Relaxed surfaces of LaFe4Sb12 (Im-3)

Miller indices refer to the conventional cell with roughly a = 9.1 Å. A slab's termination, or an adsorbate's site, needn't be the most stable one. Unless it was free, the lattice is the bulk crystal's, which may come from another functional.

A (100) slab (16 Fe, 4 La and 48 Sb atoms), relaxed in r2SCAN with the first 34 atoms held:
68
Lattice="9.1733 0 0 0 9.1733 0 0 0 32.5056" pbc="T T F"
Sb 0 3.086 12.407
Sb 3.106 4.587 12.427
Sb 6.068 4.587 12.427
Sb 0 6.088 12.407
Fe 2.293 2.293 13.219
Fe 6.88 2.293 13.219
Fe 2.293 6.88 13.219
Fe 6.88 6.88 13.219
Sb 1.481 0 14.011
Sb 7.692 0 14.011
Sb 4.587 1.501 14.031
Sb 4.587 7.672 14.031
Sb 1.501 3.106 15.512
Sb 7.672 3.106 15.512
La 4.587 4.587 15.512
Sb 1.501 6.068 15.512
Sb 7.672 6.068 15.512
Sb 1.481 0 17.013
Sb 7.692 0 17.013
Sb 4.587 1.501 16.993
Sb 4.587 7.672 16.993
Fe 2.293 2.293 17.806
Fe 6.88 2.293 17.806
Fe 2.293 6.88 17.806
Fe 6.88 6.88 17.806
Sb 0 3.086 18.618
Sb 3.106 4.587 18.598
Sb 6.068 4.587 18.598
Sb 0 6.088 18.618
La 0 0 20.099
Sb 3.086 1.481 20.099
Sb 6.088 1.481 20.099
Sb 3.086 7.692 20.099
Sb 6.088 7.692 20.099
Sb 1.412 -0.001 7.838
Sb 7.761 0.001 7.838
Sb 4.588 1.445 7.785
Sb 4.585 7.729 7.785
Fe 2.333 2.213 8.661
Fe 6.841 2.215 8.662
Fe 2.332 6.958 8.662
Fe 6.84 6.96 8.661
Sb 0 3.096 9.334
Sb 3.153 4.586 9.342
Sb 6.02 4.587 9.342
Sb 0 6.078 9.334
La 0 0 10.945
Sb 3.128 1.468 11.014
Sb 6.046 1.469 11.014
Sb 3.128 7.704 11.014
Sb 6.045 7.706 11.014
Sb 3.101 4.587 21.589
Sb 6.072 4.587 21.589
Sb 0 3.098 21.652
Sb 0 6.075 21.652
Fe 2.304 2.278 22.479
Fe 6.869 2.278 22.479
Fe 2.304 6.895 22.479
Fe 6.869 6.895 22.479
Sb 1.412 0 23.172
Sb 7.761 0 23.172
Sb 4.587 1.462 23.317
Sb 4.587 7.712 23.317
La 4.587 4.587 24.46
Sb 1.494 3.096 24.819
Sb 7.679 3.093 24.821
Sb 1.495 6.08 24.821
Sb 7.68 6.077 24.819

A (110) slab (16 Fe, 4 La and 48 Sb atoms), relaxed in r2SCAN with the first 24 atoms held:
68
Lattice="9.1733 0 0 0 12.973 0 0 0 27.5658" pbc="T T F"
La 4.587 0 12.125
Fe 2.293 3.243 12.125
Fe 6.88 3.243 12.125
La 0 6.487 12.125
Fe 2.293 9.73 12.125
Fe 6.88 9.73 12.125
Sb 1.501 1.047 13.172
Sb 7.672 1.047 13.172
Sb 3.086 7.534 13.172
Sb 6.088 7.534 13.172
Sb 4.587 3.229 13.259
Sb 0 9.715 13.259
Sb 1.481 4.305 14.307
Sb 7.692 4.305 14.307
Sb 3.106 10.791 14.307
Sb 6.068 10.791 14.307
Fe 2.293 0 15.368
Fe 6.88 0 15.368
Sb 4.587 1.135 15.354
Sb 4.587 5.352 15.382
Fe 2.293 6.487 15.368
Fe 6.88 6.487 15.368
Sb 0 7.621 15.354
Sb 0 11.838 15.382
Sb 3.152 4.412 7.848
Sb 6.021 4.412 7.848
Sb 1.434 10.899 7.848
Sb 7.739 10.899 7.848
Sb 0 1.205 8.693
Sb 4.587 7.692 8.693
Fe 2.258 0.044 8.994
Fe 6.915 0.044 8.994
Sb 0 5.5 8.992
Fe 2.329 6.531 8.994
Fe 6.845 6.531 8.994
Sb 4.587 11.987 8.992
Sb 3.116 2.302 9.92
Sb 6.058 2.302 9.92
Sb 1.471 8.788 9.92
Sb 7.702 8.788 9.92
Sb 0 3.244 10.898
Sb 4.587 9.73 10.898
Sb 3.128 5.38 11.125
Sb 6.045 5.38 11.125
Sb 1.458 11.867 11.125
Sb 7.715 11.867 11.125
Sb 1.486 2.179 16.321
Sb 7.687 2.179 16.321
Sb 3.1 8.666 16.321
Sb 6.073 8.666 16.321
Sb 4.587 3.307 17.589
Sb 1.482 5.507 17.617
Sb 7.691 5.507 17.617
Sb 0 9.794 17.589
Sb 3.105 11.993 17.617
Sb 6.069 11.993 17.617
La 0 0.263 18.422
La 4.587 6.749 18.422
Fe 2.171 3.16 18.624
Fe 7.003 3.16 18.624
Fe 2.416 9.646 18.624
Fe 6.757 9.646 18.624
Sb 3.097 1.039 19.815
Sb 6.077 1.039 19.815
Sb 1.49 7.525 19.815
Sb 7.683 7.525 19.815
Sb 0 3.253 19.922
Sb 4.587 9.74 19.922

A (111) slab (16 Fe, 4 La and 48 Sb atoms, net moment 2.4 μB), relaxed in r2SCAN with the first 27 atoms held:
68
Lattice="12.973 0 0 6.4865 11.235 0 0 0 25.8347" pbc="T T F"
Sb 11.926 4.366 10.866
Sb 16.202 8.145 10.866
Sb 10.791 9.959 10.866
Sb 10.791 0.05 11.804
Sb 1.135 1.864 11.804
Sb 5.352 1.881 11.781
Sb 8.668 3.695 11.781
Sb 5.439 5.66 11.781
La 12.973 7.49 11.792
Sb 7.534 9.32 11.804
Sb 15.155 5.021 12.719
Sb 9.744 6.835 12.719
Sb 14.02 10.614 12.719
Fe 6.487 3.745 13.116
Fe 12.973 3.745 13.116
Fe 9.73 9.362 13.116
Fe 16.216 9.362 13.116
Sb 3.229 0.655 13.514
Sb 10.791 2.469 13.514
Sb 5.439 8.111 13.514
La 0 0 14.44
Sb 11.838 5.626 14.429
Sb 15.155 7.44 14.429
Sb 11.926 9.405 14.429
Sb 7.534 1.83 14.452
Sb 4.305 3.795 14.452
Sb 7.621 5.609 14.452
Sb 13.382 1.683 8.3
Sb 7.739 10.039 8.3
Sb 17.798 10.748 8.3
Sb 4.897 0.733 8.401
Sb 9.89 3.874 8.401
Sb 4.673 6.628 8.401
Fe 12.973 7.49 8.574
Sb 14.044 5.223 9.022
Sb 10.474 7.696 9.022
Sb 14.401 9.551 9.022
La 6.487 3.745 9.306
Fe 2.526 0.622 9.774
Sb 8.624 1.454 9.836
Fe 11.171 1.877 9.774
Sb 3.434 3.039 9.836
Sb 7.402 6.741 9.836
Fe 5.762 8.736 9.774
Fe 0 0 10.419
Fe 6.5 0.021 10.373
Fe 3.254 5.595 10.373
Fe 9.705 5.619 10.373
Sb 13.826 3.116 15.452
Sb 8.758 8.938 15.452
Sb 16.335 10.416 15.452
Fe 9.658 1.748 15.903
Fe 3.172 1.997 15.903
Fe 6.63 7.49 15.903
Fe 12.973 7.49 15.853
Sb 5.36 0.628 16.196
Sb 9.749 4.328 16.196
Sb 4.351 6.279 16.196
La 6.487 3.745 16.835
Sb 2.031 0.088 17.207
Sb 11.881 1.715 17.207
Sb 5.547 9.432 17.207
Sb 13.498 5.337 17.309
Sb 10.846 8.112 17.309
Sb 14.575 9.021 17.309
Sb 8.033 0.802 17.765
Sb 3.164 3.877 17.765
Sb 8.262 6.556 17.765
